Relaxed structures from a DFT study of these cases:
- an O vacancy near the interface of amorphous Al2O3 on amorphous In3GaZn2O8
- an O vacancy with added H near the interface of amorphous Al2O3 on amorphous In3GaZn2O8

They can include metastable forms and reference structures, such as a clean host or a free molecule. Learned potentials proposed many of the starting structures, and made any amorphous part.

A periodic cell (Al52Ga10HIn30O157Zn20, charge +2, net moment 1 μB), relaxed in r2SCAN:
270
Lattice="11 0 0 0 11 0 0 0 26.1985" pbc="T T T"
O 0.713 10.276 0.062
In 8.529 3.515 0.152
In 2.582 3.522 0.515
Zn 3.488 0.328 0.667
O 7.099 8.853 0.72
O 9.443 5.169 0.917
In 3.408 7.415 1.071
O 1.264 7.739 1.12
O 5.916 2.885 1.198
Ga 5.712 4.747 1.209
In 9.166 8.91 1.28
H 6.576 9.509 1.252
Zn 7.636 0.918 1.438
O 3.882 5.095 1.386
In 0.304 5.888 1.514
Zn 10.986 2.323 1.632
O 9.017 2.274 1.747
O 3.236 9.715 1.732
O 3.227 1.955 1.925
Zn 1.266 9.803 1.93
O 6.125 0 2.281
O 1.007 3.864 2.307
O 6.575 5.703 2.547
O 9.399 7.349 2.527
O 8.879 10.564 2.469
Zn 8.501 5.591 2.585
O 0.779 0.743 2.657
In 5.19 1.838 2.87
O 3.894 7.184 3.122
Zn 4.012 5.085 3.396
Ga 2.286 1.494 3.49
Zn 8.799 2.749 3.629
O 0.601 6.435 3.64
O 0.195 9.351 3.618
In 4.221 9.358 3.553
Ga 10.253 10.979 3.7
O 7.126 1.861 3.929
O 9.416 4.506 4.016
O 4.78 3.481 4.099
O 6.13 8.842 4.107
O 3.734 0.425 4.173
Ga 10.197 7.616 4.186
In 7.211 10.617 4.23
In 0.633 4.327 4.353
Zn 2.323 7.058 4.352
In 6.44 6.826 4.55
O 10.017 1.542 4.598
O 2.649 5.214 4.836
O 1.793 2.507 4.934
O 8.524 7.131 5.1
O 2.942 8.706 5.198
Zn 1.156 9.425 5.371
O 8.97 10.186 5.414
In 6.29 2.887 5.585
O 6.845 4.981 5.637
O 10.865 8.034 5.923
O 6.364 0.424 6.014
Zn 4.327 0.486 6.055
In 8.953 4.985 6.096
O 5.127 6.898 6.22
In 3.11 3.897 6.287
O 0.111 4.817 6.311
In 9.163 1.063 6.481
Zn 1.194 1.546 6.583
O 4.514 2.37 6.586
O 8.101 2.948 6.723
O 1.149 10.617 6.836
In 8.922 8.385 6.894
Zn 0.404 6.518 7.133
In 3.909 8.237 7.135
Zn 5.859 5.481 7.306
O 10.611 2.031 7.503
O 4.286 10.284 7.595
O 9.396 6.387 7.69
O 2.132 2.792 7.78
O 1.816 7.734 7.859
O 7.176 8.715 7.955
In 6.433 10.735 8.036
O 4.172 4.706 8.074
Ga 0.952 9.443 8.217
O 8.382 0.513 8.361
In 4.019 2.517 8.716
In 7.78 2.771 8.845
O 10.19 9.11 8.756
O 5.964 1.698 8.906
O 6.83 4.827 8.888
In 0.376 3.009 9.135
O 4.403 8.014 9.23
Zn 8.643 5.58 9.29
O 9.433 3.829 9.715
Zn 2.29 7.494 9.824
O 1.826 9.627 9.834
In 6.582 8.144 9.913
In 3.966 10.082 9.882
O 3.285 1.046 10.002
In 4.824 5.204 10.059
In 9.268 0.075 10.185
O 6.097 10.187 10.171
Ga 10.167 8.039 10.336
O 10.88 1.307 10.355
O 1.848 3.744 10.393
O 8.51 7.197 10.41
O 0.535 6.884 10.592
Zn 1.522 0.421 10.667
O 4.639 3.243 10.712
Zn 5.963 1.63 10.925
O 7.958 1.664 10.858
O 3.216 6.315 11.061
O 6.023 6.488 11.16
O 9.868 9.51 11.499
Ga 3.008 2.762 11.576
In 1.434 5.314 11.845
In 9.206 2.957 11.877
O 3.74 9.538 12.005
Zn 7.877 6.398 12.157
O 2.106 1.303 12.316
In 4.499 7.48 12.31
O 10.835 4.016 12.408
O 7.94 4.539 12.594
O 5.308 1.24 12.682
O 6.255 8.581 12.671
O 2.909 4.096 12.847
Zn 5.519 10.355 12.805
O 10.003 1.397 13.274
Ga 9.927 8.98 13.291
O 8.712 7.579 13.492
Ga 0.821 1.456 13.58
In 2.458 9.494 13.643
O 0.629 8.397 13.719
O 0.915 5.676 14.018
O 3.401 7.561 14.01
Al 10.942 4.247 14.134
Ga 5.893 2.077 14.186
O 5.683 3.921 14.252
Al 7.532 4.237 14.288
O 7.706 2.43 14.449
Zn 3.853 4.517 14.359
In 7.144 8.524 14.574
O 1.299 10.973 14.568
O 0.902 2.897 14.72
O 6.356 10.471 14.665
O 9.407 9.939 14.812
Al 0.751 7.111 14.939
O 9.433 4.524 15.013
In 9.142 1.093 15.204
O 7.28 5.729 15.361
O 3.053 9.422 15.73
Al 3.637 7.67 15.848
O 5.245 1.601 15.911
O 4.049 5.796 15.897
O 10.21 7.276 15.857
O 5.619 7.715 15.942
Al 8.975 5.988 15.954
O 1.917 6.915 16.222
Al 6.145 0.097 16.273
O 2.994 3.55 16.26
Al 9.763 8.981 16.302
Al 1.794 10.557 16.258
Al 5.768 5.883 16.388
Al 1.203 2.667 16.468
O 8.078 8.495 16.626
O 10.372 2.089 16.698
Al 2.377 5.219 16.671
O 7.823 0.426 16.795
O 2.028 1.175 16.882
Al 4.537 2.908 16.922
O 0.269 9.758 16.951
O 0.637 4.327 17.07
O 5.732 4.214 17.231
Al 9.777 3.602 17.432
O 5.493 9.901 17.399
O 8.897 5.191 17.544
Al 6.526 8.322 17.474
O 3.853 7.804 17.849
O 8.037 2.921 17.85
O 6.622 6.442 17.973
Al 7.264 4.496 18.121
O 2.568 10.311 18.242
Al 7.922 1.262 18.342
Al 4.067 9.46 18.322
O 4.187 2.07 18.42
O 2.554 5.337 18.424
Al 2.532 1.181 18.693
Al 0.818 9.665 18.688
O 1.416 2.598 18.851
Al 2.695 7.002 18.904
Al 1.13 4.404 19.073
O 6.465 0.677 19.191
O 10.179 3.533 19.245
O 1.319 8.039 19.162
O 6.81 8.609 19.236
O 10.147 9.134 19.308
O 9.314 0.939 19.4
O 0.065 5.777 19.521
O 0.75 0.226 19.63
Al 10.884 1.891 19.583
Al 7.224 6.89 19.665
Al 5.037 1.614 19.921
O 7.5 4.775 19.899
Al 10.671 7.483 19.919
Al 9.439 5.096 19.99
O 8.927 6.86 20.024
O 4.518 9.443 20.134
Al 6.377 10.072 20.259
Al 9.501 10.411 20.29
O 3.344 0.952 20.393
O 3.452 6.833 20.488
O 5.827 2.942 20.941
O 1.935 4.342 20.869
O 5.949 6.477 20.859
O 7.967 10.245 21.07
Al 4.812 7.846 21.21
O 0.439 1.957 21.326
Al 6.125 4.744 21.284
O 5.554 0.431 21.404
Al 0.946 0.232 21.532
Al 3.778 10.574 21.476
Al 2.978 5.568 21.608
O 0.142 7.477 21.642
O 2.095 9.858 21.596
O 9.746 4.792 21.744
O 10.399 10.45 21.803
O 6.13 8.822 21.957
Al 1.442 3.148 22.063
Al 6.43 1.78 22.198
O 4.436 4.784 22.331
Al 1.699 8.188 22.393
Al 0.177 5.823 22.55
O 3.67 8.188 22.595
Al 7.553 9.509 22.605
O 8.134 2.151 22.665
Al 8.698 3.884 22.817
O 7.126 4.808 22.848
O 1.939 6.362 22.769
O 2.874 2.499 22.927
O 0.72 4.114 23.284
O 3.931 10.93 23.319
O 8.943 8.806 23.431
O 1.079 0.517 23.488
Al 4.222 3.464 23.505
Al 10.4 9.924 23.459
O 7.048 10.933 23.648
O 5.628 2.371 23.66
Al 2.7 1.029 23.906
O 0.728 8.813 23.855
O 10.366 6.082 24.12
Al 8.323 1.134 24.18
Al 4.086 7.937 24.241
Al 5.376 10.786 24.349
O 9.291 3.75 24.441
Al 6.643 5.607 24.361
O 9.792 0.248 24.54
Al 9.344 7.411 24.503
O 5.232 6.637 24.726
O 5.355 9.101 24.808
Al 10.987 4.284 24.861
O 7.675 6.971 24.922
Al 0.481 0.818 25.28
O 4.159 3.494 25.267
O 2.764 8.11 25.332
O 2.31 1.304 25.586
O 7.515 1.756 25.627
Al 5.7 2.448 25.601
Al 6.326 7.905 25.632
Al 0.992 8.574 25.644
O 5.043 0.763 25.745
O 6.659 4.489 25.72
O 10.131 8.191 25.85
O 0.008 2.468 25.856
O 1.2 4.932 25.996

A periodic cell (Al52Ga10HIn30O157Zn20, charge +3), relaxed in r2SCAN:
270
Lattice="11 0 0 0 11 0 0 0 26.1985" pbc="T T T"
In 8.811 3.348 0.109
O 0.744 10.227 0.086
In 2.514 3.454 0.493
Zn 3.464 0.31 0.663
O 7.062 8.743 0.732
O 9.339 5.143 0.925
In 3.174 7.25 1.118
O 1.117 7.664 1.103
O 5.843 2.849 1.211
Ga 5.725 4.697 1.183
H 6.556 9.438 1.231
O 3.867 5.114 1.335
In 9.154 8.829 1.314
Zn 7.614 0.901 1.495
In 0.19 5.795 1.547
O 3.209 9.641 1.691
Zn 10.951 2.165 1.796
O 3.184 1.906 1.943
O 8.955 2.239 1.861
Zn 1.24 9.784 1.964
O 0.975 3.81 2.289
O 6.097 10.946 2.279
O 8.862 10.492 2.487
Zn 8.423 5.503 2.603
O 6.499 5.673 2.563
O 9.361 7.261 2.552
O 0.783 0.638 2.773
In 5.164 1.796 2.877
O 3.851 7.17 3.056
Zn 4.057 5.057 3.376
Ga 2.292 1.438 3.537
In 4.212 9.324 3.513
O 0.605 6.381 3.636
O 0.169 9.262 3.627
Zn 8.759 2.715 3.717
Ga 10.189 10.872 3.803
O 7.082 1.8 3.955
O 9.41 4.475 4.037
O 4.772 3.447 4.1
O 6.111 8.792 4.09
O 3.75 0.376 4.182
Ga 10.195 7.551 4.199
In 7.184 10.57 4.247
In 0.644 4.285 4.353
Zn 2.321 7.01 4.38
O 10.005 1.497 4.626
In 6.472 6.801 4.588
O 2.675 5.173 4.806
O 1.792 2.478 4.954
O 8.532 7.105 5.133
O 2.946 8.663 5.177
Zn 1.159 9.373 5.38
O 8.984 10.159 5.397
In 6.273 2.859 5.601
O 6.862 4.946 5.641
O 10.877 7.979 5.934
O 6.379 0.369 6.045
Zn 4.343 0.437 6.071
In 8.972 4.929 6.128
O 5.105 6.839 6.198
In 3.098 3.873 6.295
O 0.141 4.789 6.307
In 9.162 1.032 6.52
Zn 1.183 1.525 6.617
O 4.499 2.328 6.583
O 8.084 2.913 6.742
O 1.119 10.59 6.829
In 8.951 8.331 6.93
In 3.915 8.188 7.134
Zn 0.423 6.478 7.156
Zn 5.865 5.446 7.308
O 10.596 2.065 7.501
O 4.293 10.226 7.592
O 9.416 6.326 7.712
O 2.129 2.773 7.803
O 1.831 7.705 7.864
O 7.183 8.672 7.938
O 4.174 4.676 8.061
In 6.451 10.699 8.061
Ga 0.955 9.416 8.222
O 8.396 0.487 8.403
In 4.023 2.484 8.716
O 10.2 9.05 8.742
O 5.972 1.675 8.92
In 7.778 2.761 8.872
O 6.829 4.815 8.896
In 0.366 2.997 9.161
O 4.432 7.95 9.217
Zn 8.644 5.558 9.323
O 9.425 3.811 9.766
Zn 2.261 7.476 9.842
O 1.832 9.59 9.837
In 6.587 8.097 9.899
In 3.979 10.03 9.868
O 3.31 0.99 9.97
In 4.787 5.214 10.049
O 6.112 10.139 10.169
In 9.249 0.099 10.261
O 10.907 1.269 10.339
Ga 10.156 8.033 10.349
O 1.805 3.771 10.424
O 8.505 7.179 10.428
O 0.514 6.873 10.623
Zn 1.559 0.411 10.659
O 4.609 3.245 10.704
Zn 5.936 1.635 10.932
O 7.943 1.686 10.902
O 3.197 6.316 11.073
O 6.019 6.457 11.172
O 9.853 9.502 11.51
Ga 2.987 2.813 11.592
In 9.181 2.985 11.944
In 1.398 5.332 11.898
O 3.76 9.521 11.988
Zn 7.863 6.423 12.194
O 2.117 1.337 12.298
In 4.509 7.46 12.318
O 10.806 4.039 12.507
O 5.312 1.228 12.686
O 7.975 4.584 12.702
O 6.266 8.565 12.687
Zn 5.527 10.341 12.791
O 2.903 4.133 12.863
O 10.016 1.4 13.277
Ga 9.935 8.983 13.305
O 8.725 7.581 13.528
Ga 0.84 1.483 13.576
In 2.465 9.486 13.611
O 0.634 8.392 13.715
O 3.398 7.561 14.002
O 0.924 5.677 14.089
Ga 5.907 2.045 14.194
Al 10.954 4.249 14.238
O 5.666 3.895 14.278
Al 7.474 4.23 14.348
Zn 3.843 4.508 14.387
O 7.722 2.436 14.459
O 1.31 10.971 14.518
In 7.163 8.562 14.582
O 6.37 10.505 14.662
O 0.921 2.884 14.763
O 9.401 9.95 14.818
Al 0.762 7.137 14.966
In 9.182 1.11 15.22
O 9.504 4.477 15.265
O 7.299 5.706 15.423
O 3.096 9.454 15.693
Al 3.656 7.702 15.834
O 5.264 1.616 15.929
O 4.055 5.826 15.889
O 10.23 7.303 15.891
O 5.639 7.734 15.933
Al 8.972 6.049 16.038
O 1.941 6.973 16.237
Al 1.827 10.578 16.198
Al 6.167 0.117 16.277
O 3.011 3.582 16.267
Al 9.774 9.008 16.314
Al 5.758 5.91 16.41
Al 1.242 2.683 16.528
O 8.095 8.478 16.635
O 10.408 2.094 16.741
Al 2.383 5.26 16.655
O 7.848 0.443 16.797
O 2.09 1.175 16.837
Al 4.548 2.929 16.923
O 0.305 9.787 16.897
O 0.661 4.395 17.042
Al 9.789 3.691 17.292
O 5.721 4.245 17.253
O 5.526 9.925 17.407
Al 6.534 8.337 17.477
O 8.92 5.285 17.656
O 8.051 2.986 17.775
O 3.888 7.837 17.837
O 6.604 6.474 17.988
Al 7.26 4.535 18.126
O 2.603 10.321 18.233
Al 7.933 1.335 18.312
Al 4.099 9.485 18.324
O 4.19 2.092 18.42
O 2.561 5.385 18.406
Al 0.843 9.696 18.621
Al 2.545 1.187 18.657
O 1.433 2.631 18.728
Al 2.714 7.046 18.877
Al 1.148 4.437 19.047
O 1.312 8.063 19.107
O 6.475 0.749 19.18
O 10.215 3.594 19.167
O 6.811 8.641 19.243
O 10.147 9.197 19.227
O 9.319 0.998 19.371
O 0.784 0.28 19.524
Al 10.887 1.943 19.475
O 0.132 5.802 19.679
Al 7.221 6.921 19.672
Al 5.035 1.67 19.922
O 7.483 4.805 19.9
Al 9.429 5.127 19.897
Al 10.665 7.552 19.868
O 8.942 6.902 19.953
O 4.538 9.492 20.144
Al 6.38 10.135 20.218
Al 9.494 10.458 20.233
O 3.323 1.002 20.399
O 3.494 6.888 20.457
O 2.058 4.302 20.78
O 5.974 6.517 20.901
O 5.825 2.983 20.957
O 7.966 10.307 21.031
O 0.484 1.992 21.238
Al 4.829 7.887 21.236
Al 6.137 4.779 21.304
Al 0.989 0.27 21.383
O 5.553 0.478 21.402
Al 3.012 5.584 21.537
Al 3.795 10.633 21.47
O 0.097 7.644 21.588
O 2.119 9.889 21.565
O 9.675 4.842 21.681
O 10.44 10.517 21.709
Al 1.476 3.181 21.992
O 6.136 8.858 21.993
Al 6.432 1.825 22.208
Al 0.141 5.915 22.283
O 4.429 4.816 22.361
Al 1.701 8.229 22.351
O 1.893 6.406 22.59
O 3.68 8.17 22.648
Al 7.576 9.567 22.56
O 8.139 2.173 22.716
Al 8.707 3.909 22.806
O 7.116 4.803 22.876
O 2.832 2.513 22.951
O 0.726 4.223 23.127
O 9.001 8.917 23.343
O 3.886 10.965 23.318
Al 10.514 10.041 23.382
O 1.013 0.481 23.512
Al 4.2 3.471 23.515
O 7.021 10.936 23.647
O 5.609 2.376 23.669
Al 2.622 1.039 23.911
O 10.448 6.256 23.943
O 0.766 8.831 23.851
Al 8.301 1.09 24.192
Al 4.09 7.925 24.296
Al 5.339 10.831 24.331
O 9.396 3.914 24.406
Al 6.677 5.582 24.414
Al 9.381 7.534 24.372
O 9.767 0.218 24.538
Al 0.008 4.68 24.63
O 7.731 7.007 24.767
O 5.317 9.145 24.832
O 5.289 6.681 24.897
O 4.132 3.509 25.277
Al 0.416 0.764 25.351
O 2.762 7.98 25.406
Al 6.449 7.993 25.468
O 2.241 1.346 25.599
O 7.532 1.758 25.633
Al 5.716 2.474 25.61
Al 0.946 8.546 25.639
O 5.015 0.785 25.745
O 6.691 4.438 25.735
O 10.079 8.211 25.815
O 1.121 4.895 25.968
O 10.803 2.245 26.073

A periodic cell (Al52Ga10HIn30O157Zn20, charge +3), relaxed in r2SCAN:
270
Lattice="11 0 0 0 11 0 0 0 26.1985" pbc="T T T"
In 8.772 3.335 0.105
O 0.725 10.233 0.071
In 2.508 3.471 0.495
Zn 3.464 0.334 0.686
O 9.334 5.119 0.926
O 6.966 8.081 0.911
Ga 5.711 4.725 1.131
In 3.164 7.315 1.125
O 1.097 7.673 1.083
O 5.839 2.881 1.212
O 3.866 5.152 1.321
In 9.02 8.766 1.321
Zn 7.528 0.881 1.515
In 0.179 5.81 1.548
H 6.813 7.312 1.546
O 3.17 9.666 1.697
Zn 10.925 2.192 1.782
O 8.92 2.206 1.851
Zn 1.199 9.806 1.949
O 3.165 1.945 1.956
O 0.949 3.828 2.298
O 5.989 0.038 2.403
O 6.541 5.848 2.397
O 8.787 10.458 2.47
Zn 8.442 5.481 2.624
O 9.389 7.236 2.564
O 0.747 0.657 2.75
In 5.133 1.894 2.921
O 3.864 7.214 3.05
Zn 4.04 5.137 3.363
Ga 2.246 1.455 3.532
In 4.253 9.405 3.473
O 0.628 6.416 3.637
O 0.151 9.286 3.626
Zn 8.768 2.73 3.701
Ga 10.144 10.872 3.777
O 7.084 1.871 3.993
O 4.818 3.572 4.1
O 9.41 4.49 4.051
O 6.114 8.818 4.124
O 3.693 0.416 4.207
Ga 10.216 7.576 4.207
In 7.152 10.623 4.266
In 0.655 4.325 4.354
Zn 2.339 7.064 4.385
O 9.995 1.497 4.607
In 6.486 6.861 4.658
O 2.676 5.22 4.818
O 1.782 2.517 4.948
O 8.552 7.139 5.144
O 2.969 8.716 5.166
Zn 1.176 9.413 5.367
O 8.96 10.184 5.395
In 6.278 2.912 5.628
O 6.877 4.998 5.655
O 10.89 8.019 5.941
O 6.352 0.405 6.059
Zn 4.318 0.475 6.078
In 8.987 4.952 6.145
O 5.096 6.864 6.236
In 3.089 3.924 6.309
O 0.152 4.823 6.311
In 9.164 1.061 6.51
Zn 1.187 1.552 6.605
O 4.492 2.376 6.569
O 8.092 2.95 6.753
O 1.114 10.619 6.828
In 8.961 8.366 6.939
In 3.908 8.237 7.138
Zn 0.43 6.513 7.159
Zn 5.865 5.476 7.336
O 10.598 2.098 7.486
O 4.281 10.27 7.608
O 9.426 6.357 7.72
O 2.131 2.794 7.799
O 1.836 7.737 7.867
O 7.185 8.693 7.946
O 4.174 4.697 8.079
In 6.447 10.72 8.062
Ga 0.957 9.445 8.221
O 8.398 0.507 8.39
In 4.023 2.504 8.715
O 10.202 9.081 8.751
O 5.971 1.696 8.913
In 7.783 2.774 8.879
O 6.836 4.829 8.904
In 0.368 3.011 9.158
O 4.427 7.991 9.228
Zn 8.65 5.575 9.325
O 9.43 3.827 9.764
Zn 2.276 7.497 9.844
O 1.831 9.614 9.839
In 6.586 8.123 9.913
In 3.977 10.062 9.883
O 3.301 1.023 9.985
In 4.794 5.214 10.069
In 9.252 0.097 10.245
O 6.115 10.17 10.174
O 10.899 1.283 10.332
O 1.817 3.77 10.42
O 8.509 7.196 10.428
Ga 10.164 8.042 10.35
O 0.525 6.883 10.615
Zn 1.545 0.421 10.665
O 4.62 3.247 10.71
Zn 5.943 1.638 10.932
O 7.948 1.688 10.894
O 3.203 6.324 11.073
O 6.025 6.47 11.172
O 9.862 9.511 11.511
Ga 2.993 2.798 11.587
In 9.19 2.979 11.938
In 1.409 5.331 11.891
O 3.758 9.529 11.996
Zn 7.87 6.418 12.188
O 2.112 1.329 12.305
In 4.512 7.47 12.32
O 10.814 4.038 12.493
O 5.311 1.234 12.687
O 7.974 4.577 12.689
O 6.27 8.575 12.676
Zn 5.527 10.348 12.799
O 2.909 4.125 12.856
O 10.014 1.397 13.277
Ga 9.936 8.983 13.304
O 8.724 7.58 13.52
Ga 0.837 1.473 13.582
In 2.463 9.483 13.618
O 0.633 8.387 13.716
O 3.398 7.556 14.002
O 0.928 5.673 14.08
Ga 5.905 2.05 14.195
Al 10.956 4.246 14.225
O 5.673 3.898 14.276
Al 7.488 4.227 14.343
Zn 3.846 4.502 14.382
O 7.721 2.43 14.456
O 1.306 10.965 14.529
In 7.161 8.553 14.579
O 6.366 10.494 14.663
O 0.924 2.882 14.756
O 9.401 9.944 14.818
Al 0.763 7.129 14.964
In 9.175 1.101 15.219
O 9.496 4.474 15.234
O 7.299 5.702 15.417
O 3.092 9.442 15.697
Al 3.655 7.69 15.836
O 5.262 1.608 15.927
O 4.054 5.815 15.888
O 10.228 7.293 15.886
O 5.637 7.724 15.93
Al 8.975 6.034 16.03
O 1.94 6.959 16.238
Al 1.825 10.567 16.209
Al 6.162 0.106 16.278
O 3.01 3.569 16.266
Al 9.772 8.998 16.311
Al 5.759 5.898 16.406
Al 1.24 2.674 16.518
O 8.093 8.472 16.632
O 10.406 2.083 16.731
Al 2.386 5.247 16.657
O 7.843 0.43 16.797
O 2.081 1.167 16.844
Al 4.544 2.915 16.927
O 0.3 9.774 16.903
O 0.66 4.377 17.042
Al 9.787 3.668 17.306
O 5.72 4.232 17.25
O 5.52 9.912 17.405
Al 6.533 8.326 17.475
O 8.917 5.263 17.642
O 8.048 2.963 17.777
O 3.887 7.821 17.841
O 6.607 6.462 17.983
Al 7.262 4.517 18.117
O 2.601 10.308 18.227
Al 7.93 1.312 18.318
Al 4.097 9.47 18.327
O 4.186 2.071 18.421
O 2.566 5.366 18.41
Al 0.84 9.681 18.626
Al 2.537 1.172 18.664
O 1.433 2.621 18.747
Al 2.711 7.03 18.882
Al 1.141 4.426 19.038
O 1.318 8.056 19.117
O 6.473 0.722 19.187
O 10.206 3.572 19.171
O 6.813 8.627 19.241
O 10.149 9.178 19.238
O 9.321 0.976 19.372
O 0.791 0.267 19.527
Al 10.887 1.927 19.487
O 0.111 5.797 19.601
Al 7.221 6.908 19.669
Al 5.03 1.638 19.92
O 7.487 4.784 19.889
Al 9.434 5.116 19.897
Al 10.668 7.53 19.869
O 8.936 6.887 19.974
O 4.535 9.472 20.146
Al 6.38 10.11 20.232
Al 9.491 10.438 20.242
O 3.322 0.974 20.405
O 3.478 6.874 20.471
O 2.011 4.315 20.803
O 5.817 2.955 20.939
O 5.963 6.491 20.886
O 7.965 10.294 21.043
O 0.477 1.974 21.25
Al 4.827 7.867 21.232
Al 6.134 4.746 21.266
Al 0.996 0.254 21.386
O 5.547 0.456 21.412
Al 3.8 10.608 21.487
Al 3.006 5.571 21.555
O 0.123 7.588 21.588
O 2.121 9.873 21.581
O 9.712 4.817 21.679
O 10.449 10.497 21.708
Al 1.464 3.164 22.008
O 6.139 8.838 21.98
Al 6.419 1.813 22.208
Al 0.165 5.885 22.333
O 4.427 4.787 22.35
Al 1.706 8.21 22.365
O 1.915 6.389 22.643
Al 7.572 9.545 22.57
O 8.133 2.138 22.707
O 3.689 8.172 22.65
Al 8.722 3.87 22.78
O 7.123 4.74 22.812
O 2.831 2.482 22.946
O 0.731 4.194 23.169
O 9.011 8.911 23.335
Al 10.511 10.04 23.387
O 3.9 10.928 23.352
O 1.016 0.463 23.52
Al 4.188 3.454 23.513
O 5.604 2.373 23.669
O 7.014 10.903 23.668
Al 2.63 1.013 23.924
O 0.744 8.809 23.855
O 10.457 6.235 23.977
Al 8.285 1.073 24.193
Al 6.663 5.522 24.325
Al 4.096 7.905 24.296
O 9.37 3.896 24.398
Al 9.372 7.515 24.355
Al 5.348 10.777 24.377
O 9.762 0.223 24.535
O 7.711 6.955 24.624
Al 10.987 4.642 24.664
O 5.259 6.601 24.819
O 5.377 9.085 24.888
Al 0.408 0.773 25.349
O 4.121 3.497 25.277
O 2.768 8.011 25.403
Al 6.435 7.833 25.464
O 2.237 1.348 25.607
O 7.51 1.737 25.636
Al 5.707 2.469 25.607
Al 0.916 8.553 25.64
O 6.681 4.42 25.687
O 5.018 0.773 25.762
O 10.009 8.223 25.822
O 1.114 4.899 25.983
O 10.797 2.269 26.055
